Relaxed structures: F-43m GaSb(100) on P63/mmc YCuO2(11-22)

4 cells of GaSb(100) on 1 of YCuO2(11-22), with [010] along [1-100]; the film is strained by −0.2% and −2.8% in the plane and +1.6% along its normal. The learned potential PET-MAD placed the film on the substrate, for up to three pairs of terminations. DFT then relaxed up to 6 Å on each side of the interface, with the rest of the substrate held and the rest of the film rigid, and the same atoms of each slab alone.

The strained slab of F-43m GaSb(100) alone (32 Ga and 32 Sb atoms), relaxed in r2SCAN+rVV10:
64
Lattice="6.0948 0 0 0 11.8803 0 0 0 35.84" pbc="T T F"
Ga 3.73 4.506 6.839
Ga 3.731 10.445 6.839
Sb 5.507 0.31 6.943
Sb 1.954 2.76 6.943
Sb 5.507 6.251 6.943
Sb 1.954 8.7 6.943
Ga 3.728 1.533 8.597
Ga 0.681 4.504 8.591
Ga 3.728 7.473 8.597
Ga 0.681 10.444 8.591
Sb 2.209 0.041 10.168
Sb 5.248 3.025 10.168
Sb 2.208 5.981 10.168
Sb 5.248 8.965 10.168
Ga 0.679 1.532 11.71
Ga 3.727 4.502 11.71
Ga 0.679 7.472 11.71
Ga 3.727 10.442 11.71
Sb 5.25 0.047 13.263
Sb 2.203 3.017 13.263
Sb 5.25 5.987 13.263
Sb 2.203 8.957 13.263
Ga 3.727 1.532 14.815
Ga 0.679 4.502 14.815
Ga 3.727 7.472 14.815
Ga 0.679 10.442 14.815
Sb 2.203 0.047 16.368
Sb 5.25 3.017 16.368
Sb 2.203 5.987 16.368
Sb 5.25 8.957 16.368
Ga 0.679 1.532 17.92
Ga 3.727 4.502 17.92
Ga 0.679 7.472 17.92
Ga 3.727 10.442 17.92
Sb 5.25 0.047 19.473
Sb 2.203 3.017 19.473
Sb 5.25 5.987 19.473
Sb 2.203 8.957 19.473
Ga 3.727 1.532 21.025
Ga 0.679 4.502 21.025
Ga 3.727 7.472 21.025
Ga 0.679 10.442 21.025
Sb 2.203 0.047 22.578
Sb 5.25 3.017 22.578
Sb 2.203 5.987 22.578
Sb 5.25 8.957 22.578
Ga 0.679 1.532 24.13
Ga 3.727 4.502 24.13
Ga 0.679 7.472 24.13
Ga 3.727 10.442 24.13
Sb 5.261 0.054 25.672
Sb 2.198 3.003 25.671
Sb 5.261 5.994 25.672
Sb 2.198 8.944 25.671
Ga 3.728 1.529 27.271
Ga 0.682 4.499 27.262
Ga 3.728 7.47 27.271
Ga 0.682 10.439 27.262
Sb 5.011 3.265 28.89
Sb 2.456 5.725 28.894
Sb 5.011 9.206 28.89
Sb 2.456 11.665 28.894
Ga 0.686 1.525 29.02
Ga 0.686 7.465 29.02

The interface (22 Cu, 32 Ga, 44 O, 32 Sb and 22 Y atoms), relaxed in r2SCAN+rVV10:
152
Lattice="6.0948 0 0 0 11.8803 0 0 0 60.48" pbc="T T F"
O 0.979 6.693 7.876
Cu 1.133 8.359 8.459
O 1.173 10.129 8.85
Y 5.937 5.588 9.107
Y 3.039 11.124 9.188
O 4.909 0.304 9.491
O 3.962 6.238 9.461
Cu 3.879 7.962 9.9
Cu 4.952 2.003 10.037
O 5.035 3.776 10.393
O 4.029 9.686 10.418
Y 6.091 10.678 10.624
Y 3.103 4.872 10.854
O 1.004 5.669 11.014
O 2.049 11.663 11.038
Cu 1.038 7.432 11.523
Cu 2.096 1.5 11.588
O 2.066 3.236 12.078
O 1.016 9.149 12.101
Y 0.016 4.115 12.382
Y 3.045 10.121 12.436
O 4.107 5.165 12.748
O 5.08 11.089 12.714
Cu 5.071 0.938 13.241
Cu 4.087 6.889 13.28
O 5.079 2.67 13.784
O 4.063 8.61 13.784
Y 3.047 3.648 14.087
Y 0 9.588 14.087
O 1.016 4.626 14.391
O 2.032 10.566 14.391
Cu 2.032 0.417 14.928
Cu 1.016 6.357 14.928
O 2.032 2.148 15.465
O 1.016 8.089 15.465
Y 0 3.127 15.768
Y 3.047 9.067 15.768
O 4.063 4.105 16.071
O 5.079 10.045 16.071
Cu 4.063 5.836 16.608
Cu 5.079 11.776 16.608
O 5.079 1.627 17.145
O 4.063 7.568 17.145
Y 3.047 2.606 17.448
Y 0 8.546 17.448
O 1.016 3.584 17.752
O 2.032 9.524 17.752
Cu 1.016 5.315 18.289
Cu 2.032 11.255 18.289
O 2.032 1.106 18.826
O 1.016 7.046 18.826
Y 0 2.085 19.129
Y 3.047 8.025 19.129
O 4.063 3.063 19.432
O 5.079 9.003 19.432
Cu 4.063 4.794 19.969
Cu 5.079 10.734 19.969
O 5.079 0.585 20.506
O 4.063 6.525 20.506
Y 3.047 1.563 20.809
Y 0 7.503 20.809
O 1.003 2.522 21.137
O 2.038 8.485 21.108
Cu 2.028 10.2 21.649
Cu 1.019 4.261 21.651
O 1.023 5.997 22.146
O 2.016 0.047 22.172
Y 6.08 1.039 22.516
Y 3.06 6.979 22.484
O 4.052 1.96 22.781
O 5.087 7.992 22.794
Cu 4.045 3.686 23.307
Cu 5.074 9.671 23.477
O 4.063 5.413 23.816
Y 2.985 0.447 24.115
O 5.063 11.416 24.054
Y 0.02 6.389 24.218
O 1.008 1.472 24.478
O 2.074 7.357 24.467
Cu 1.068 3.227 24.931
Cu 2.019 9.118 24.906
O 1.913 10.882 25.29
O 1.125 4.946 25.408
Y 3.076 5.793 25.735
O 4.89 7.029 25.931
Y 0.114 11.807 25.887
Cu 5.174 8.685 26.517
Sb 3.861 2.443 26.651
O 5.578 10.315 27.335
Sb 2.633 8.84 27.568
Ga 2.648 1.423 28.848
Ga 4.872 9.678 28.936
Ga 4.618 3.089 29.083
Ga 2.368 6.944 29.199
Sb 0.648 2.298 30.343
Sb 0.475 8.28 30.434
Sb 3.569 11.369 30.41
Sb 3.69 5.149 30.452
Ga 5.173 0.867 31.963
Ga 2.026 3.818 31.988
Ga 5.103 6.774 32.007
Ga 2.062 9.804 31.951
Sb 3.595 2.348 33.528
Sb 0.547 5.317 33.528
Sb 3.595 8.288 33.528
Sb 0.547 11.258 33.528
Ga 2.071 0.862 35.081
Ga 5.119 3.833 35.081
Ga 2.071 6.803 35.081
Ga 5.119 9.773 35.081
Sb 0.547 2.348 36.633
Sb 3.595 5.317 36.633
Sb 0.547 8.288 36.633
Sb 3.595 11.258 36.633
Ga 5.119 0.862 38.186
Ga 2.071 3.833 38.186
Ga 5.119 6.803 38.186
Ga 2.071 9.773 38.186
Sb 3.595 2.348 39.738
Sb 0.547 5.317 39.738
Sb 3.595 8.288 39.738
Sb 0.547 11.258 39.738
Ga 2.071 0.862 41.291
Ga 5.119 3.833 41.291
Ga 2.071 6.803 41.291
Ga 5.119 9.773 41.291
Sb 0.547 2.348 42.843
Sb 3.595 5.317 42.843
Sb 0.547 8.288 42.843
Sb 3.595 11.258 42.843
Ga 5.119 0.862 44.396
Ga 2.071 3.833 44.396
Ga 5.119 6.803 44.396
Ga 2.071 9.773 44.396
Sb 3.595 2.348 45.948
Sb 0.547 5.317 45.948
Sb 3.595 8.288 45.948
Sb 0.547 11.258 45.948
Ga 2.092 0.873 47.506
Ga 5.094 3.824 47.507
Ga 2.092 6.813 47.506
Ga 5.094 9.764 47.507
Sb 0.554 2.356 49.062
Sb 3.601 5.325 49.1
Sb 0.554 8.296 49.062
Sb 3.601 11.265 49.1
Ga 5.528 0.485 50.536
Ga 1.683 4.225 50.54
Ga 5.528 6.426 50.536
Ga 1.683 10.166 50.54
Sb 0.521 5.295 52.537
Sb 0.521 11.235 52.537

The strained slab of F-43m GaSb(100) alone (32 Ga and 32 Sb atoms), relaxed in r2SCAN+rVV10:
64
Lattice="6.0948 0 0 0 11.8803 0 0 0 40.32" pbc="T T F"
Sb 3.015 2.865 7.6
Sb 3.016 8.801 7.597
Ga 2.485 1.121 9.358
Ga 4.766 3.364 9.371
Ga 2.484 7.06 9.358
Ga 4.765 9.303 9.371
Sb 0.526 2.189 10.811
Sb 0.526 8.129 10.811
Sb 3.676 5.272 10.855
Sb 3.677 11.212 10.854
Ga 2.032 3.788 12.348
Ga 2.032 9.728 12.348
Ga 5.114 0.814 12.454
Ga 5.114 6.754 12.454
Sb 3.574 2.295 13.951
Sb 0.527 5.265 13.951
Sb 3.574 8.235 13.951
Sb 0.527 11.206 13.951
Ga 2.05 0.81 15.503
Ga 5.098 3.78 15.503
Ga 2.05 6.75 15.503
Ga 5.098 9.72 15.503
Sb 0.527 2.295 17.056
Sb 3.574 5.265 17.056
Sb 0.527 8.235 17.056
Sb 3.574 11.206 17.056
Ga 5.098 0.81 18.608
Ga 2.05 3.78 18.608
Ga 5.098 6.75 18.608
Ga 2.05 9.72 18.608
Sb 3.574 2.295 20.161
Sb 0.527 5.265 20.161
Sb 3.574 8.235 20.161
Sb 0.527 11.206 20.161
Ga 2.05 0.81 21.713
Ga 5.098 3.78 21.713
Ga 2.05 6.75 21.713
Ga 5.098 9.72 21.713
Sb 0.527 2.295 23.266
Sb 3.574 5.265 23.266
Sb 0.527 8.235 23.266
Sb 3.574 11.206 23.266
Ga 5.098 0.81 24.818
Ga 2.05 3.78 24.818
Ga 5.098 6.75 24.818
Ga 2.05 9.72 24.818
Sb 3.574 2.295 26.37
Sb 0.527 5.265 26.37
Sb 3.574 8.235 26.37
Sb 0.527 11.206 26.37
Ga 2.072 0.821 27.928
Ga 5.074 3.772 27.929
Ga 2.072 6.761 27.928
Ga 5.074 9.712 27.929
Sb 0.534 2.304 29.484
Sb 3.58 5.273 29.522
Sb 0.534 8.244 29.484
Sb 3.58 11.213 29.522
Ga 5.507 0.433 30.959
Ga 1.662 4.173 30.962
Ga 5.507 6.373 30.959
Ga 1.662 10.113 30.962
Sb 0.501 5.243 32.959
Sb 0.501 11.183 32.959
